Relaxed structures from a DFT study of these cases:
- a 2-atom Ag cluster on bare wurtzite ZnO(10-10)
- a single Ag adatom on bare wurtzite ZnO(10-10)
- a 3-atom Ag cluster on bare wurtzite ZnO(10-10)
- a 4-atom Ag cluster on bare wurtzite ZnO(10-10)
- a 5-atom Ag cluster on bare wurtzite ZnO(10-10)
- a 6-atom Ag cluster on bare wurtzite ZnO(10-10)

They can include metastable forms and reference structures, such as a clean host or a free molecule. Learned potentials proposed many of the starting structures, and made any amorphous part.

A slab (Ag3O64Zn64, net moment 0.7 μB), relaxed in r2SCAN+rVV10 with the first 64 atoms held:
131
Lattice="12.9027 0 0 0 10.3924 0 0 0 27.8" pbc="T T F"
O 1.607 1.972 2
O 4.833 1.972 2
O 8.059 1.972 2
O 11.284 1.972 2
O 1.607 7.168 2
O 4.833 7.168 2
O 8.059 7.168 2
O 11.284 7.168 2
Zn 1.607 0.163 2.344
Zn 4.833 0.163 2.344
Zn 8.059 0.163 2.344
Zn 11.284 0.163 2.344
Zn 1.607 5.359 2.344
Zn 4.833 5.359 2.344
Zn 8.059 5.359 2.344
Zn 11.284 5.359 2.344
Zn 3.22 2.578 2.815
Zn 6.446 2.578 2.815
Zn 9.671 2.578 2.815
Zn 12.897 2.578 2.815
Zn 3.22 7.774 2.815
Zn 6.446 7.774 2.815
Zn 9.671 7.774 2.815
Zn 12.897 7.774 2.815
O 3.22 4.541 2.964
O 6.446 4.541 2.964
O 9.671 4.541 2.964
O 12.897 4.541 2.964
O 3.22 9.737 2.964
O 6.446 9.737 2.964
O 9.671 9.737 2.964
O 12.897 9.737 2.964
O 3.22 1.941 4.765
O 6.446 1.941 4.765
O 9.671 1.941 4.765
O 12.897 1.941 4.765
O 3.22 7.137 4.765
O 6.446 7.137 4.765
O 9.671 7.137 4.765
O 12.897 7.137 4.765
Zn 3.22 5.179 4.878
Zn 6.446 5.179 4.878
Zn 9.671 5.179 4.878
Zn 12.897 5.179 4.878
Zn 3.22 10.376 4.878
Zn 6.446 10.376 4.878
Zn 9.671 10.376 4.878
Zn 12.897 10.376 4.878
Zn 1.607 2.556 5.675
Zn 4.833 2.556 5.675
Zn 8.059 2.556 5.675
Zn 11.284 2.556 5.675
Zn 1.607 7.752 5.675
Zn 4.833 7.752 5.675
Zn 8.059 7.752 5.675
Zn 11.284 7.752 5.675
O 1.607 4.53 5.758
O 4.833 4.53 5.758
O 8.059 4.53 5.758
O 11.284 4.53 5.758
O 1.607 9.726 5.758
O 4.833 9.726 5.758
O 8.059 9.726 5.758
O 11.284 9.726 5.758
O 1.606 1.928 7.571
O 4.839 1.933 7.574
O 8.047 1.942 7.566
O 11.298 1.941 7.568
Zn 1.608 5.152 7.646
Zn 4.835 5.151 7.642
Zn 8.036 5.17 7.616
Zn 11.311 5.162 7.62
O 1.599 7.129 7.574
O 4.833 7.128 7.568
O 8.04 7.14 7.557
O 11.299 7.133 7.556
Zn 1.603 10.341 7.65
Zn 4.831 10.347 7.647
Zn 8.032 10.365 7.619
Zn 11.317 10.363 7.62
Zn 3.22 2.582 8.444
Zn 9.672 2.568 8.418
Zn 3.217 7.769 8.448
Zn 6.437 7.798 8.444
Zn 9.672 7.818 8.368
Zn 0.004 2.581 8.46
Zn 6.442 2.578 8.463
O 9.667 4.527 8.496
Zn 12.895 7.782 8.464
O 9.673 9.775 8.517
O 3.224 4.543 8.575
O 6.457 4.543 8.591
O 12.894 4.543 8.589
O 3.219 9.731 8.576
O 12.888 9.743 8.604
O 6.454 9.758 8.602
O 9.672 7.163 10.24
Zn 9.72 5.202 10.329
Zn 9.68 0.032 10.382
O 3.22 1.945 10.368
O 12.876 1.939 10.393
O 6.487 1.969 10.409
O 9.668 1.999 10.372
O 3.216 7.14 10.38
O 6.425 7.159 10.362
O 12.88 7.158 10.394
Zn 3.225 5.172 10.522
Zn 6.42 5.202 10.495
Zn 12.897 5.192 10.528
Zn 3.214 10.373 10.515
Zn 6.478 10.386 10.54
Zn 12.863 10.363 10.55
Zn 4.831 2.75 10.994
Zn 1.605 2.757 10.983
Zn 8.072 2.832 11.011
Zn 11.295 2.809 10.992
Zn 8.049 7.891 11.025
Zn 11.255 7.913 11.046
Zn 1.606 7.966 10.991
Zn 4.814 7.989 10.989
O 1.602 4.568 11.344
O 4.85 9.799 11.349
O 4.847 4.563 11.356
O 11.239 4.625 11.354
O 8.107 4.675 11.388
O 1.593 9.777 11.351
O 8.133 9.76 11.369
O 11.207 9.765 11.392
Ag 8.94 6.084 12.911
Ag 9.528 8.818 13.034
Ag 10.247 7.165 14.929

A slab (Ag3O64Zn64, net moment 0.7 μB), relaxed in r2SCAN+rVV10 with the first 64 atoms held:
131
Lattice="12.9027 0 0 0 10.3924 0 0 0 27.8" pbc="T T F"
O 1.607 1.972 2
O 4.833 1.972 2
O 8.059 1.972 2
O 11.284 1.972 2
O 1.607 7.168 2
O 4.833 7.168 2
O 8.059 7.168 2
O 11.284 7.168 2
Zn 1.607 0.163 2.344
Zn 4.833 0.163 2.344
Zn 8.059 0.163 2.344
Zn 11.284 0.163 2.344
Zn 1.607 5.359 2.344
Zn 4.833 5.359 2.344
Zn 8.059 5.359 2.344
Zn 11.284 5.359 2.344
Zn 3.22 2.578 2.815
Zn 6.446 2.578 2.815
Zn 9.671 2.578 2.815
Zn 12.897 2.578 2.815
Zn 3.22 7.774 2.815
Zn 6.446 7.774 2.815
Zn 9.671 7.774 2.815
Zn 12.897 7.774 2.815
O 3.22 4.541 2.964
O 6.446 4.541 2.964
O 9.671 4.541 2.964
O 12.897 4.541 2.964
O 3.22 9.737 2.964
O 6.446 9.737 2.964
O 9.671 9.737 2.964
O 12.897 9.737 2.964
O 3.22 1.941 4.765
O 6.446 1.941 4.765
O 9.671 1.941 4.765
O 12.897 1.941 4.765
O 3.22 7.137 4.765
O 6.446 7.137 4.765
O 9.671 7.137 4.765
O 12.897 7.137 4.765
Zn 3.22 5.179 4.878
Zn 6.446 5.179 4.878
Zn 9.671 5.179 4.878
Zn 12.897 5.179 4.878
Zn 3.22 10.376 4.878
Zn 6.446 10.376 4.878
Zn 9.671 10.376 4.878
Zn 12.897 10.376 4.878
Zn 1.607 2.556 5.675
Zn 4.833 2.556 5.675
Zn 8.059 2.556 5.675
Zn 11.284 2.556 5.675
Zn 1.607 7.752 5.675
Zn 4.833 7.752 5.675
Zn 8.059 7.752 5.675
Zn 11.284 7.752 5.675
O 1.607 4.53 5.758
O 4.833 4.53 5.758
O 8.059 4.53 5.758
O 11.284 4.53 5.758
O 1.607 9.726 5.758
O 4.833 9.726 5.758
O 8.059 9.726 5.758
O 11.284 9.726 5.758
O 1.595 1.938 7.559
O 4.853 1.944 7.556
O 8.053 1.934 7.572
O 11.286 1.93 7.57
Zn 1.575 5.167 7.618
Zn 4.861 5.168 7.619
Zn 8.064 5.15 7.646
O 1.594 7.137 7.567
O 4.845 7.138 7.568
O 8.055 7.129 7.574
O 11.288 7.124 7.573
Zn 8.056 10.35 7.641
Zn 11.283 10.344 7.645
Zn 1.579 10.358 7.618
Zn 4.856 10.367 7.614
Zn 11.292 5.146 7.65
Zn 3.225 2.625 8.366
Zn 9.671 2.572 8.449
Zn 12.891 2.589 8.448
Zn 3.219 7.763 8.416
Zn 9.673 7.78 8.444
Zn 6.45 2.602 8.454
O 3.217 4.581 8.521
Zn 6.451 7.779 8.459
Zn 12.89 7.773 8.464
O 3.225 9.723 8.494
O 0.008 4.549 8.61
O 9.676 4.534 8.574
O 6.441 4.563 8.597
O 6.434 9.743 8.591
O 9.666 9.74 8.574
O 12.901 9.736 8.587
O 3.238 1.97 10.241
Zn 3.183 0.009 10.322
O 9.668 1.946 10.381
O 6.448 1.972 10.376
O 12.89 1.96 10.374
Zn 3.217 5.233 10.385
O 0.029 7.134 10.401
O 9.672 7.143 10.369
O 3.215 7.201 10.374
O 6.41 7.176 10.405
Zn 6.467 0.012 10.495
Zn 6.422 5.199 10.534
Zn 9.682 5.18 10.512
Zn 9.668 10.37 10.522
Zn 12.887 10.389 10.522
Zn 0.042 5.166 10.56
Zn 1.623 2.695 10.99
Zn 8.067 2.792 10.989
Zn 11.272 2.779 10.992
Zn 11.293 7.942 10.987
Zn 1.598 8.033 10.995
Zn 4.819 8.022 11.008
Zn 8.064 7.955 10.992
Zn 4.837 2.735 11.057
O 8.047 4.604 11.34
O 11.287 9.755 11.34
O 1.699 4.539 11.405
O 4.769 4.598 11.361
O 11.306 4.589 11.352
O 1.653 9.85 11.352
O 8.042 9.768 11.353
O 4.784 9.865 11.383
Ag 3.997 0.907 12.905
Ag 3.232 3.602 13.039
Ag 3.527 2.12 15.19

A slab (Ag3O64Zn64), relaxed in PBEsol with the first 64 atoms held:
131
Lattice="12.9027 0 0 0 10.3924 0 0 0 27.8" pbc="T T F"
O 1.607 1.972 2
O 4.833 1.972 2
O 8.059 1.972 2
O 11.284 1.972 2
O 1.607 7.168 2
O 4.833 7.168 2
O 8.059 7.168 2
O 11.284 7.168 2
Zn 1.607 0.163 2.344
Zn 4.833 0.163 2.344
Zn 8.059 0.163 2.344
Zn 11.284 0.163 2.344
Zn 1.607 5.359 2.344
Zn 4.833 5.359 2.344
Zn 8.059 5.359 2.344
Zn 11.284 5.359 2.344
Zn 3.22 2.578 2.815
Zn 6.446 2.578 2.815
Zn 9.671 2.578 2.815
Zn 12.897 2.578 2.815
Zn 3.22 7.774 2.815
Zn 6.446 7.774 2.815
Zn 9.671 7.774 2.815
Zn 12.897 7.774 2.815
O 3.22 4.541 2.964
O 6.446 4.541 2.964
O 9.671 4.541 2.964
O 12.897 4.541 2.964
O 3.22 9.737 2.964
O 6.446 9.737 2.964
O 9.671 9.737 2.964
O 12.897 9.737 2.964
O 3.22 1.941 4.765
O 6.446 1.941 4.765
O 9.671 1.941 4.765
O 12.897 1.941 4.765
O 3.22 7.137 4.765
O 6.446 7.137 4.765
O 9.671 7.137 4.765
O 12.897 7.137 4.765
Zn 3.22 5.179 4.878
Zn 6.446 5.179 4.878
Zn 9.671 5.179 4.878
Zn 12.897 5.179 4.878
Zn 3.22 10.376 4.878
Zn 6.446 10.376 4.878
Zn 9.671 10.376 4.878
Zn 12.897 10.376 4.878
Zn 1.607 2.556 5.675
Zn 4.833 2.556 5.675
Zn 8.059 2.556 5.675
Zn 11.284 2.556 5.675
Zn 1.607 7.752 5.675
Zn 4.833 7.752 5.675
Zn 8.059 7.752 5.675
Zn 11.284 7.752 5.675
O 1.607 4.53 5.758
O 4.833 4.53 5.758
O 8.059 4.53 5.758
O 11.284 4.53 5.758
O 1.607 9.726 5.758
O 4.833 9.726 5.758
O 8.059 9.726 5.758
O 11.284 9.726 5.758
O 1.602 1.933 7.575
O 4.837 1.933 7.575
O 8.042 1.938 7.555
O 11.301 1.938 7.554
Zn 8.036 5.171 7.625
Zn 11.307 5.17 7.625
O 1.607 7.127 7.575
O 4.833 7.127 7.575
O 8.052 7.144 7.576
O 11.29 7.144 7.576
Zn 1.613 10.349 7.641
Zn 4.827 10.349 7.64
Zn 8.051 10.361 7.625
Zn 11.292 10.361 7.625
Zn 1.608 5.147 7.65
Zn 4.832 5.147 7.65
Zn 9.672 2.634 8.362
Zn 9.671 7.768 8.442
Zn 3.22 2.574 8.456
Zn 6.446 2.604 8.451
Zn 12.896 2.603 8.453
O 9.671 4.592 8.547
Zn 0.003 7.769 8.463
Zn 3.22 7.78 8.454
Zn 6.437 7.769 8.463
O 3.22 4.537 8.587
O 6.456 4.563 8.61
O 12.887 4.563 8.61
O 3.22 9.743 8.595
O 6.454 9.736 8.583
O 9.671 9.73 8.56
O 12.888 9.736 8.584
O 9.671 1.968 10.213
Zn 9.671 0.027 10.406
O 3.22 1.941 10.393
O 6.447 1.964 10.377
O 12.893 1.965 10.378
Zn 9.671 5.213 10.439
O 3.219 7.139 10.384
O 6.464 7.149 10.412
O 12.879 7.148 10.412
O 9.671 7.199 10.41
Zn 0.043 0.005 10.473
Zn 6.394 0.004 10.471
Zn 3.219 5.175 10.53
Zn 3.22 10.369 10.547
Zn 6.476 5.172 10.563
Zn 12.867 5.171 10.563
Zn 8.078 2.731 11.044
Zn 11.264 2.733 11.048
Zn 1.613 2.795 10.979
Zn 4.825 2.798 10.978
Zn 1.613 7.967 10.992
Zn 4.826 7.964 10.992
Zn 8.046 8 11.009
Zn 11.296 7.998 11.009
O 1.594 4.597 11.377
O 4.845 4.599 11.377
O 8.122 4.582 11.422
O 11.22 4.584 11.422
O 1.596 9.773 11.39
O 4.843 9.77 11.39
O 8.058 9.835 11.404
O 11.284 9.834 11.406
Ag 8.347 0.971 13.022
Ag 10.995 0.972 13.022
Ag 9.67 3.328 13.101

A slab (Ag3O64Zn64, net moment 0.2 μB), relaxed in rev-vdW-DF2 with the first 64 atoms held:
131
Lattice="12.9027 0 0 0 10.3924 0 0 0 27.8" pbc="T T F"
O 1.607 1.972 2
O 4.833 1.972 2
O 8.059 1.972 2
O 11.284 1.972 2
O 1.607 7.168 2
O 4.833 7.168 2
O 8.059 7.168 2
O 11.284 7.168 2
Zn 1.607 0.163 2.344
Zn 4.833 0.163 2.344
Zn 8.059 0.163 2.344
Zn 11.284 0.163 2.344
Zn 1.607 5.359 2.344
Zn 4.833 5.359 2.344
Zn 8.059 5.359 2.344
Zn 11.284 5.359 2.344
Zn 3.22 2.578 2.815
Zn 6.446 2.578 2.815
Zn 9.671 2.578 2.815
Zn 12.897 2.578 2.815
Zn 3.22 7.774 2.815
Zn 6.446 7.774 2.815
Zn 9.671 7.774 2.815
Zn 12.897 7.774 2.815
O 3.22 4.541 2.964
O 6.446 4.541 2.964
O 9.671 4.541 2.964
O 12.897 4.541 2.964
O 3.22 9.737 2.964
O 6.446 9.737 2.964
O 9.671 9.737 2.964
O 12.897 9.737 2.964
O 3.22 1.941 4.765
O 6.446 1.941 4.765
O 9.671 1.941 4.765
O 12.897 1.941 4.765
O 3.22 7.137 4.765
O 6.446 7.137 4.765
O 9.671 7.137 4.765
O 12.897 7.137 4.765
Zn 3.22 5.179 4.878
Zn 6.446 5.179 4.878
Zn 9.671 5.179 4.878
Zn 12.897 5.179 4.878
Zn 3.22 10.376 4.878
Zn 6.446 10.376 4.878
Zn 9.671 10.376 4.878
Zn 12.897 10.376 4.878
Zn 1.607 2.556 5.675
Zn 4.833 2.556 5.675
Zn 8.059 2.556 5.675
Zn 11.284 2.556 5.675
Zn 1.607 7.752 5.675
Zn 4.833 7.752 5.675
Zn 8.059 7.752 5.675
Zn 11.284 7.752 5.675
O 1.607 4.53 5.758
O 4.833 4.53 5.758
O 8.059 4.53 5.758
O 11.284 4.53 5.758
O 1.607 9.726 5.758
O 4.833 9.726 5.758
O 8.059 9.726 5.758
O 11.284 9.726 5.758
O 1.602 1.935 7.595
O 4.838 1.935 7.595
O 8.049 1.937 7.576
O 11.294 1.937 7.576
O 1.609 7.127 7.593
O 4.831 7.127 7.593
O 8.052 7.139 7.592
O 11.291 7.139 7.592
Zn 1.609 5.136 7.676
Zn 4.831 5.136 7.676
Zn 8.039 5.153 7.654
Zn 11.304 5.153 7.654
Zn 1.613 10.341 7.669
Zn 4.827 10.341 7.669
Zn 8.051 10.35 7.653
Zn 11.292 10.35 7.653
Zn 3.22 2.556 8.522
Zn 6.451 2.581 8.518
Zn 9.671 2.6 8.46
Zn 12.891 2.58 8.518
Zn 9.671 7.749 8.498
Zn 0.003 7.751 8.519
Zn 3.22 7.763 8.515
Zn 6.437 7.751 8.518
O 3.22 4.533 8.64
O 9.671 4.576 8.598
O 3.22 9.739 8.65
O 6.454 9.73 8.636
O 9.671 9.724 8.612
O 12.889 9.73 8.637
O 6.452 4.555 8.655
O 12.89 4.555 8.655
O 9.671 1.956 10.331
O 6.458 1.95 10.448
O 12.885 1.95 10.449
Zn 9.672 0 10.485
O 3.22 1.932 10.469
Zn 9.671 5.164 10.518
O 3.22 7.127 10.456
O 6.456 7.132 10.472
O 12.886 7.132 10.472
O 9.672 7.166 10.465
Zn 3.22 5.148 10.606
Zn 6.47 5.141 10.629
Zn 12.872 5.141 10.629
Zn 0.029 10.371 10.554
Zn 3.22 10.35 10.627
Zn 6.41 10.371 10.553
Zn 1.604 2.748 11.139
Zn 4.836 2.747 11.139
Zn 1.613 7.93 11.139
Zn 4.827 7.931 11.14
Zn 8.05 7.937 11.146
Zn 11.293 7.938 11.147
Zn 8.075 2.69 11.238
Zn 11.267 2.69 11.239
O 1.597 4.575 11.486
O 4.843 4.574 11.486
O 8.111 4.572 11.514
O 11.231 4.572 11.515
O 1.591 9.757 11.497
O 4.849 9.759 11.498
O 8.068 9.792 11.505
O 11.275 9.793 11.506
Ag 8.306 0.902 13.221
Ag 11.035 0.904 13.224
Ag 9.669 3.272 13.356

A slab (Ag3O64Zn64), relaxed in PBEsol with the first 64 atoms held:
131
Lattice="12.9027 0 0 0 10.3924 0 0 0 27.8" pbc="T T F"
O 1.607 1.972 2
O 4.833 1.972 2
O 8.059 1.972 2
O 11.284 1.972 2
O 1.607 7.168 2
O 4.833 7.168 2
O 8.059 7.168 2
O 11.284 7.168 2
Zn 1.607 0.163 2.344
Zn 4.833 0.163 2.344
Zn 8.059 0.163 2.344
Zn 11.284 0.163 2.344
Zn 1.607 5.359 2.344
Zn 4.833 5.359 2.344
Zn 8.059 5.359 2.344
Zn 11.284 5.359 2.344
Zn 3.22 2.578 2.815
Zn 6.446 2.578 2.815
Zn 9.671 2.578 2.815
Zn 12.897 2.578 2.815
Zn 3.22 7.774 2.815
Zn 6.446 7.774 2.815
Zn 9.671 7.774 2.815
Zn 12.897 7.774 2.815
O 3.22 4.541 2.964
O 6.446 4.541 2.964
O 9.671 4.541 2.964
O 12.897 4.541 2.964
O 3.22 9.737 2.964
O 6.446 9.737 2.964
O 9.671 9.737 2.964
O 12.897 9.737 2.964
O 3.22 1.941 4.765
O 6.446 1.941 4.765
O 9.671 1.941 4.765
O 12.897 1.941 4.765
O 3.22 7.137 4.765
O 6.446 7.137 4.765
O 9.671 7.137 4.765
O 12.897 7.137 4.765
Zn 3.22 5.179 4.878
Zn 6.446 5.179 4.878
Zn 9.671 5.179 4.878
Zn 12.897 5.179 4.878
Zn 3.22 10.376 4.878
Zn 6.446 10.376 4.878
Zn 9.671 10.376 4.878
Zn 12.897 10.376 4.878
Zn 1.607 2.556 5.675
Zn 4.833 2.556 5.675
Zn 8.059 2.556 5.675
Zn 11.284 2.556 5.675
Zn 1.607 7.752 5.675
Zn 4.833 7.752 5.675
Zn 8.059 7.752 5.675
Zn 11.284 7.752 5.675
O 1.607 4.53 5.758
O 4.833 4.53 5.758
O 8.059 4.53 5.758
O 11.284 4.53 5.758
O 1.607 9.726 5.758
O 4.833 9.726 5.758
O 8.059 9.726 5.758
O 11.284 9.726 5.758
O 1.606 1.927 7.575
O 4.84 1.933 7.579
O 8.047 1.942 7.572
O 11.297 1.941 7.573
Zn 1.609 5.15 7.649
Zn 4.834 5.15 7.646
Zn 8.036 5.169 7.619
Zn 11.311 5.16 7.624
O 1.598 7.129 7.578
O 4.832 7.128 7.573
O 8.039 7.14 7.561
O 11.3 7.132 7.559
Zn 8.031 10.364 7.622
Zn 11.317 10.362 7.624
Zn 1.603 10.339 7.654
Zn 4.832 10.345 7.652
Zn 9.672 2.567 8.428
Zn 9.672 7.819 8.37
Zn 0.004 2.581 8.467
Zn 3.22 2.581 8.452
Zn 6.444 2.577 8.475
O 9.665 4.529 8.509
Zn 3.216 7.77 8.455
Zn 6.436 7.8 8.451
Zn 12.895 7.782 8.473
O 9.673 9.776 8.529
O 3.224 4.543 8.586
O 6.457 4.544 8.603
O 12.894 4.544 8.599
O 3.221 9.733 8.588
O 12.888 9.745 8.617
O 6.456 9.761 8.619
O 9.672 7.16 10.244
Zn 9.725 5.199 10.345
Zn 9.679 0.029 10.397
O 3.221 1.941 10.383
O 12.878 1.933 10.405
O 6.49 1.971 10.431
O 9.664 1.997 10.39
O 3.215 7.137 10.392
O 6.42 7.159 10.375
O 12.877 7.156 10.408
Zn 3.224 5.17 10.538
Zn 6.413 5.202 10.508
Zn 12.9 5.19 10.543
Zn 3.214 10.372 10.534
Zn 6.476 10.386 10.562
Zn 12.864 10.36 10.569
Zn 1.605 2.77 10.977
Zn 4.829 2.766 10.988
Zn 11.298 2.818 10.984
Zn 8.074 2.851 11.016
Zn 8.048 7.894 11.021
Zn 11.252 7.924 11.046
Zn 1.605 7.979 10.983
Zn 4.809 8.005 10.981
O 1.603 4.573 11.371
O 4.845 4.571 11.383
O 11.243 4.627 11.378
O 8.103 4.693 11.416
O 1.593 9.782 11.381
O 4.85 9.806 11.379
O 8.137 9.758 11.4
O 11.202 9.771 11.422
Ag 8.942 6.087 12.909
Ag 9.523 8.8 13.034
Ag 10.124 7.176 14.98

A slab (Ag3O64Zn64), relaxed in rev-vdW-DF2 with the first 64 atoms held:
131
Lattice="12.9027 0 0 0 10.3924 0 0 0 27.8" pbc="T T F"
O 1.607 1.972 2
O 4.833 1.972 2
O 8.059 1.972 2
O 11.284 1.972 2
O 1.607 7.168 2
O 4.833 7.168 2
O 8.059 7.168 2
O 11.284 7.168 2
Zn 1.607 0.163 2.344
Zn 4.833 0.163 2.344
Zn 8.059 0.163 2.344
Zn 11.284 0.163 2.344
Zn 1.607 5.359 2.344
Zn 4.833 5.359 2.344
Zn 8.059 5.359 2.344
Zn 11.284 5.359 2.344
Zn 3.22 2.578 2.815
Zn 6.446 2.578 2.815
Zn 9.671 2.578 2.815
Zn 12.897 2.578 2.815
Zn 3.22 7.774 2.815
Zn 6.446 7.774 2.815
Zn 9.671 7.774 2.815
Zn 12.897 7.774 2.815
O 3.22 4.541 2.964
O 6.446 4.541 2.964
O 9.671 4.541 2.964
O 12.897 4.541 2.964
O 3.22 9.737 2.964
O 6.446 9.737 2.964
O 9.671 9.737 2.964
O 12.897 9.737 2.964
O 3.22 1.941 4.765
O 6.446 1.941 4.765
O 9.671 1.941 4.765
O 12.897 1.941 4.765
O 3.22 7.137 4.765
O 6.446 7.137 4.765
O 9.671 7.137 4.765
O 12.897 7.137 4.765
Zn 3.22 5.179 4.878
Zn 6.446 5.179 4.878
Zn 9.671 5.179 4.878
Zn 12.897 5.179 4.878
Zn 3.22 10.376 4.878
Zn 6.446 10.376 4.878
Zn 9.671 10.376 4.878
Zn 12.897 10.376 4.878
Zn 1.607 2.556 5.675
Zn 4.833 2.556 5.675
Zn 8.059 2.556 5.675
Zn 11.284 2.556 5.675
Zn 1.607 7.752 5.675
Zn 4.833 7.752 5.675
Zn 8.059 7.752 5.675
Zn 11.284 7.752 5.675
O 1.607 4.53 5.758
O 4.833 4.53 5.758
O 8.059 4.53 5.758
O 11.284 4.53 5.758
O 1.607 9.726 5.758
O 4.833 9.726 5.758
O 8.059 9.726 5.758
O 11.284 9.726 5.758
O 1.606 1.929 7.597
O 4.838 1.934 7.6
O 8.046 1.941 7.591
O 11.298 1.94 7.592
Zn 11.312 5.149 7.649
Zn 8.034 5.157 7.645
O 1.599 7.13 7.599
O 4.831 7.129 7.594
O 8.039 7.139 7.581
O 11.3 7.132 7.58
Zn 11.318 10.35 7.65
Zn 8.03 10.352 7.648
Zn 1.608 5.141 7.676
Zn 4.832 5.141 7.671
Zn 1.605 10.331 7.68
Zn 4.831 10.336 7.678
Zn 9.672 7.796 8.437
Zn 9.671 2.549 8.487
Zn 0.003 2.566 8.529
Zn 3.22 2.566 8.514
Zn 6.443 2.56 8.534
Zn 3.216 7.755 8.518
Zn 6.436 7.783 8.512
Zn 12.895 7.766 8.532
O 3.223 4.542 8.646
O 9.667 4.524 8.56
O 3.22 9.732 8.646
O 9.672 9.769 8.582
O 6.455 4.54 8.655
O 12.894 4.543 8.657
O 12.889 9.742 8.672
O 6.454 9.757 8.673
O 9.67 7.148 10.328
Zn 9.72 5.176 10.416
O 6.423 7.147 10.448
Zn 9.678 -0.001 10.471
O 3.221 1.934 10.459
O 12.878 1.928 10.48
O 6.485 1.958 10.502
O 9.667 1.981 10.459
O 3.215 7.129 10.468
O 12.878 7.147 10.482
Zn 3.223 5.151 10.618
Zn 6.415 5.178 10.581
Zn 12.897 5.17 10.622
Zn 12.867 10.342 10.646
Zn 3.216 10.352 10.611
Zn 6.474 10.363 10.639
Zn 1.605 2.737 11.134
Zn 4.829 2.732 11.146
Zn 11.293 2.783 11.14
Zn 1.605 7.945 11.14
Zn 4.814 7.965 11.14
Zn 8.075 2.799 11.168
Zn 8.05 7.86 11.164
Zn 11.25 7.892 11.181
O 1.601 4.562 11.49
O 4.847 4.561 11.5
O 11.235 4.615 11.49
O 8.105 4.665 11.517
O 8.137 9.745 11.507
O 1.595 9.77 11.497
O 4.849 9.789 11.497
O 11.204 9.758 11.526
Ag 8.939 6.04 13.076
Ag 9.519 8.806 13.207
Ag 10.24 7.136 15.127

A slab (Ag4O64Zn64), relaxed in r2SCAN+rVV10 with the first 64 atoms held:
132
Lattice="12.9027 0 0 0 10.3924 0 0 0 27.8" pbc="T T F"
O 1.607 1.972 2
O 4.833 1.972 2
O 8.059 1.972 2
O 11.284 1.972 2
O 1.607 7.168 2
O 4.833 7.168 2
O 8.059 7.168 2
O 11.284 7.168 2
Zn 1.607 0.163 2.344
Zn 4.833 0.163 2.344
Zn 8.059 0.163 2.344
Zn 11.284 0.163 2.344
Zn 1.607 5.359 2.344
Zn 4.833 5.359 2.344
Zn 8.059 5.359 2.344
Zn 11.284 5.359 2.344
Zn 3.22 2.578 2.815
Zn 6.446 2.578 2.815
Zn 9.671 2.578 2.815
Zn 12.897 2.578 2.815
Zn 3.22 7.774 2.815
Zn 6.446 7.774 2.815
Zn 9.671 7.774 2.815
Zn 12.897 7.774 2.815
O 3.22 4.541 2.964
O 6.446 4.541 2.964
O 9.671 4.541 2.964
O 12.897 4.541 2.964
O 3.22 9.737 2.964
O 6.446 9.737 2.964
O 9.671 9.737 2.964
O 12.897 9.737 2.964
O 3.22 1.941 4.765
O 6.446 1.941 4.765
O 9.671 1.941 4.765
O 12.897 1.941 4.765
O 3.22 7.137 4.765
O 6.446 7.137 4.765
O 9.671 7.137 4.765
O 12.897 7.137 4.765
Zn 3.22 5.179 4.878
Zn 6.446 5.179 4.878
Zn 9.671 5.179 4.878
Zn 12.897 5.179 4.878
Zn 3.22 10.376 4.878
Zn 6.446 10.376 4.878
Zn 9.671 10.376 4.878
Zn 12.897 10.376 4.878
Zn 1.607 2.556 5.675
Zn 4.833 2.556 5.675
Zn 8.059 2.556 5.675
Zn 11.284 2.556 5.675
Zn 1.607 7.752 5.675
Zn 4.833 7.752 5.675
Zn 8.059 7.752 5.675
Zn 11.284 7.752 5.675
O 1.607 4.53 5.758
O 4.833 4.53 5.758
O 8.059 4.53 5.758
O 11.284 4.53 5.758
O 1.607 9.726 5.758
O 4.833 9.726 5.758
O 8.059 9.726 5.758
O 11.284 9.726 5.758
O 11.266 1.937 7.541
O 1.625 1.931 7.554
O 4.851 1.943 7.587
O 8.056 1.926 7.55
Zn 8.037 5.149 7.636
Zn 1.632 5.154 7.631
Zn 11.283 5.156 7.628
O 1.62 7.129 7.558
O 4.823 7.118 7.559
O 8.048 7.13 7.559
O 11.284 7.132 7.555
Zn 1.62 10.355 7.637
Zn 4.838 10.363 7.648
Zn 8.058 10.357 7.638
Zn 11.271 10.369 7.627
Zn 4.818 5.134 7.652
Zn 12.888 2.596 8.396
Zn 0.001 7.757 8.422
Zn 6.432 7.767 8.438
Zn 9.666 7.763 8.427
Zn 3.224 2.567 8.481
Zn 6.486 2.565 8.519
Zn 9.654 2.592 8.469
O 6.434 4.529 8.545
O 0.006 4.556 8.521
O 9.668 4.554 8.511
Zn 3.225 7.771 8.454
O 12.888 9.716 8.523
O 3.208 4.531 8.589
O 3.223 9.733 8.575
O 6.454 9.73 8.572
O 9.674 9.722 8.567
O 12.881 1.934 10.243
O 9.675 1.961 10.313
O 0.012 7.134 10.348
O 6.416 7.09 10.342
O 9.684 7.114 10.34
O 3.205 1.946 10.407
O 6.516 1.955 10.424
Zn 0.008 5.15 10.439
Zn 9.653 5.112 10.445
O 3.201 7.102 10.372
Zn 0.009 10.38 10.401
Zn 9.659 0.019 10.453
Zn 3.18 5.123 10.548
Zn 6.435 5.1 10.497
Zn 3.224 10.374 10.525
Zn 6.45 10.39 10.496
Zn 4.867 2.721 11.004
Zn 8.041 7.843 10.951
Zn 4.822 7.931 10.963
Zn 11.288 7.904 10.958
Zn 1.615 7.968 10.969
Zn 1.548 2.671 11.085
Zn 11.282 2.688 11.139
O 4.81 4.541 11.335
O 8.062 4.558 11.29
O 11.29 4.592 11.269
O 4.846 9.741 11.321
O 8.07 9.666 11.339
O 11.29 9.733 11.346
O 1.576 9.777 11.327
O 1.555 4.521 11.402
Zn 8.124 2.672 11.452
Ag 11.733 0.833 13.001
Ag 8.351 0.721 13.09
Ag 12.733 3.3 13.269
Ag 9.929 2.774 13.535
